Relaxed surfaces of CB3Pb4Dy12 (Im-3m)

Miller indices refer to the conventional cell with roughly a = 10.0 Å. A slab's termination, or an adsorbate's site, needn't be the most stable one. Unless it was free, the lattice is the bulk crystal's, which may come from another functional.

A (100) slab (9 B, 3 C, 36 Dy and 12 Pb atoms), relaxed in r2SCAN with the first 20 atoms held:
60
Lattice="9.9746 0 0 0 9.9746 0 0 0 27.8387" pbc="T T F"
B 0 0 12.657
Dy 2.494 0 12.657
B 4.987 0 12.657
Dy 7.481 0 12.657
Dy 0 2.494 12.657
Dy 4.987 2.524 12.657
B 0 4.987 12.657
Dy 2.524 4.987 12.657
C 4.987 4.987 12.657
Dy 7.451 4.987 12.657
Dy 0 7.481 12.657
Dy 4.987 7.451 12.657
Dy 4.987 4.987 15.121
Dy 0 0 15.181
Dy 4.987 0 15.151
Pb 2.494 2.494 15.151
Pb 7.481 2.494 15.151
Dy 0 4.987 15.151
Pb 2.494 7.481 15.151
Pb 7.481 7.481 15.151
Dy 2.441 0 7.619
Dy 7.534 0 7.619
Dy 0 2.441 7.619
Dy 4.987 2.488 7.588
Dy 2.488 4.987 7.588
Dy 7.486 4.987 7.588
Dy 0 7.534 7.619
Dy 4.987 7.486 7.588
B 4.987 0 7.665
B 0 4.987 7.665
B 4.987 4.987 7.701
C 0 0 7.787
Dy 0 0 10.125
Dy 4.987 0 10.106
Pb 2.494 2.494 10.146
Pb 7.48 2.494 10.146
Dy 0 4.987 10.106
Dy 4.987 4.987 10.145
Pb 2.494 7.48 10.146
Pb 7.48 7.48 10.146
C 0 0 17.706
Dy 2.466 0 17.686
B 4.987 0 17.714
Dy 7.508 0 17.686
Dy 0 2.466 17.686
Dy 4.987 2.489 17.686
B 0 4.987 17.714
Dy 2.489 4.987 17.686
B 4.987 4.987 17.694
Dy 7.486 4.987 17.686
Dy 0 7.508 17.686
Dy 4.987 7.486 17.686
Pb 2.483 2.483 19.877
Pb 7.492 2.483 19.877
Pb 2.483 7.492 19.877
Pb 7.492 7.492 19.877
Dy 0 0 20.064
Dy 4.987 4.987 20.149
Dy 4.987 0 20.156
Dy 0 4.987 20.156

A (110) slab (6 B, 2 C, 24 Dy and 8 Pb atoms), relaxed in r2SCAN with the first 16 atoms held:
40
Lattice="8.6382 0 0 -2.8794 8.1442 0 0 0 29.4677" pbc="T T F"
Dy 4.319 0 12.96
Pb 1.44 2.036 12.96
B 5.759 2.036 12.96
Dy -1.44 4.072 12.96
B 0 6.108 12.96
Pb 4.319 6.108 12.96
Dy 7.216 1.006 14.745
Dy 4.319 3.054 14.723
Dy 1.44 5.09 14.723
Dy -1.457 7.139 14.745
C 0 0 16.486
Pb 4.319 0 16.486
Dy 1.422 2.011 16.486
Pb -1.44 4.072 16.486
B 2.879 4.072 16.486
Dy 4.337 6.133 16.486
Dy -1.144 6.917 8.042
Dy 4.564 2.881 8.131
B -2.779 8.074 9.301
Dy 1.374 2.139 9.363
C 3.05 3.951 9.402
Dy 4.2 6.135 9.363
Pb 4.192 0.079 9.604
Pb 7.082 4.166 9.604
Dy 7.036 1.133 10.967
Dy 1.302 5.188 10.972
Dy -1.605 7.243 11.303
Dy 4.152 3.172 11.357
Dy 7.08 1.102 18.112
Dy 1.289 5.197 18.126
Dy 4.202 3.137 18.429
Dy -1.583 7.228 18.393
Pb 1.352 2.1 19.788
Pb 4.23 6.17 19.788
Dy 4.252 0.05 20.094
B 5.936 1.911 20.14
Dy 7.128 4.119 20.094
B 0.15 6.002 20.159
Dy 7.619 0.721 21.332
Dy 1.847 4.802 21.333

A (310) slab (12 B, 4 C, 48 Dy and 16 Pb atoms), relaxed in r2SCAN with the first 24 atoms held:
80
Lattice="9.9746 0 0 -4.9873 15.7712 0 0 0 27.9955" pbc="T T F"
Dy 0 0.789 12.411
Dy 4.987 0.817 12.421
Dy 0 8.684 12.382
Dy 4.987 8.674 12.411
B 0 3.154 13.2
Dy 2.524 3.154 13.2
C 4.987 3.154 13.2
Dy 7.451 3.154 13.2
Pb -2.494 11.04 13.2
Pb 2.494 11.04 13.2
Dy 0 5.52 13.988
Dy 4.987 5.491 13.978
Dy 0 13.406 13.988
Dy 4.987 13.396 14.017
Pb 2.494 0 14.777
Pb 7.481 0 14.777
Dy -2.494 7.886 14.777
B 0 7.886 14.777
Dy 2.494 7.886 14.777
B 4.987 7.886 14.777
Dy 4.987 2.375 15.536
Dy 0 2.366 15.565
Dy 0 10.251 15.565
Dy 4.987 10.28 15.575
Dy 0 2.317 8.013
Dy 4.987 2.298 8.034
B 0 4.6 8.456
B 4.987 4.574 8.489
Dy 2.493 4.786 8.515
Dy 7.482 4.786 8.515
Pb -2.488 12.715 8.798
Pb 2.488 12.715 8.798
Dy 4.987 7.12 9.168
Dy 0 7.195 9.185
Dy 0 14.799 9.214
Dy 4.987 14.792 9.23
Dy -2.444 9.547 9.889
Dy 2.444 9.547 9.889
Pb 2.489 1.655 10.11
Pb 7.486 1.655 10.11
C 0 9.324 10.144
B 4.987 9.341 10.091
Dy 0 11.772 10.613
Dy 4.987 11.808 10.658
Dy 4.987 4.034 10.913
Dy 0 4.072 10.878
Pb 2.498 6.302 11.643
Pb 7.476 6.302 11.643
Dy -2.489 14.184 11.638
B 0 14.22 11.607
Dy 2.489 14.184 11.638
B 4.987 14.199 11.638
Pb 2.5 4.714 16.383
Pb 7.475 4.714 16.383
Dy -2.515 12.568 16.358
B 0 12.587 16.414
Dy 2.515 12.568 16.358
C 4.987 12.574 16.429
Dy 4.987 14.946 17.04
Dy 0 14.983 17.051
Dy 0 7.391 17.298
Dy 4.987 7.376 17.317
Pb -2.493 9.551 17.781
Pb 2.493 9.551 17.781
Dy 2.489 1.55 17.942
Dy 7.485 1.55 17.942
B 0 1.496 18.046
B 4.987 1.546 18.062
Dy 0 4.043 18.63
Dy 4.987 11.849 18.631
Dy 4.987 4.043 18.664
Dy 0 11.828 18.704
Pb -2.493 14.212 19.238
Pb 2.493 14.212 19.238
C 0 6.215 19.298
B 4.987 6.252 19.511
Dy 2.375 6.474 19.497
Dy 7.6 6.474 19.497
Dy 0 0.312 20.144
Dy 4.987 0.31 20.15

A (411) slab (15 B, 5 C, 60 Dy and 20 Pb atoms), relaxed in r2SCAN with the first 40 atoms held:
100
Lattice="14.1062 0 0 -7.0531 14.9619 0 0 0 26.5433" pbc="T T F"
B 3.527 1.662 11.225
B 10.58 1.662 11.225
Dy -3.527 9.143 11.225
Pb 0 9.143 11.225
Dy 3.527 9.143 11.225
Pb 7.053 9.143 11.225
Dy 1.742 3.345 11.82
Dy 5.29 3.325 11.813
Dy 8.816 3.325 11.813
Dy 12.364 3.345 11.82
C 0 4.987 12.401
B 7.053 4.987 12.401
Pb -3.527 12.468 12.401
Dy 0 12.478 12.372
Pb 3.527 12.468 12.401
Dy 7.053 12.458 12.429
Dy -1.742 6.629 12.981
Dy 1.742 6.629 12.981
Dy 5.29 6.65 12.989
Dy 8.816 6.65 12.989
Pb 0 0.831 13.576
Dy 3.527 0.831 13.576
Pb 7.053 0.831 13.576
Dy 10.58 0.831 13.576
B -3.527 8.312 13.576
B 3.527 8.312 13.576
Dy -1.763 9.975 14.164
Dy 1.763 9.975 14.164
Dy 5.311 9.995 14.171
Dy 8.795 9.995 14.171
Dy 0 4.166 14.723
Dy 7.053 4.146 14.78
Pb 3.527 4.156 14.752
Pb 10.58 4.156 14.752
B 0 11.637 14.752
C 7.053 11.637 14.752
Dy -5.311 13.279 15.332
Dy -1.763 13.299 15.34
Dy 1.763 13.299 15.34
Dy 5.311 13.279 15.332
B 0 6.786 7.729
Dy 7.053 14.508 7.811
Dy 0 14.392 7.895
Pb -3.483 14.184 8.019
Pb 3.483 14.184 8.019
Dy 5.02 7.98 8.256
Dy 9.086 7.98 8.256
Dy -1.686 8.245 8.466
Dy 1.686 8.245 8.466
B -3.526 9.844 8.848
B 3.526 9.844 8.848
Dy 3.535 2.416 8.885
Dy 10.572 2.416 8.885
C 7.053 7.865 9.11
Pb 0 2.368 9.182
Pb 7.053 2.388 9.154
Dy -1.774 11.698 9.291
Dy 1.774 11.698 9.291
Dy -5.16 11.679 9.389
Dy 5.16 11.679 9.389
Dy 0 5.503 9.891
B 7.053 13.229 9.893
Dy 7.053 5.647 9.961
C 0 13.298 9.991
Pb 3.485 5.778 10.159
Pb 10.621 5.778 10.159
Dy -5.278 14.943 10.673
Dy -1.747 14.936 10.688
Dy 1.747 14.936 10.688
Dy 5.278 14.943 10.673
Dy 3.552 7.369 15.877
Dy 10.554 7.369 15.877
Pb 0 7.486 15.912
Pb 7.053 7.501 15.884
B -3.525 14.944 16.063
B 3.525 14.944 16.063
Dy 1.725 1.635 16.695
Dy 12.382 1.635 16.695
Dy 5.365 1.663 16.699
Dy 8.741 1.663 16.699
B 0 3.462 17.049
C 7.053 3.469 17.014
Pb -3.551 10.726 16.979
Pb 3.551 10.726 16.979
Dy 0 11.024 17.14
Dy 7.053 11.022 17.076
Dy -1.777 4.992 17.743
Dy 1.777 4.992 17.743
Dy 5.339 4.946 17.76
Dy 8.767 4.946 17.76
Pb 0 14.137 18.007
Pb 7.053 14.092 17.993
Dy -3.526 13.817 18.212
Dy 3.526 13.817 18.212
B 3.544 6.81 18.274
B 10.562 6.81 18.274
Dy -1.81 8.419 18.653
Dy 1.81 8.419 18.653
Dy 5.301 8.363 18.671
Dy 8.805 8.363 18.671
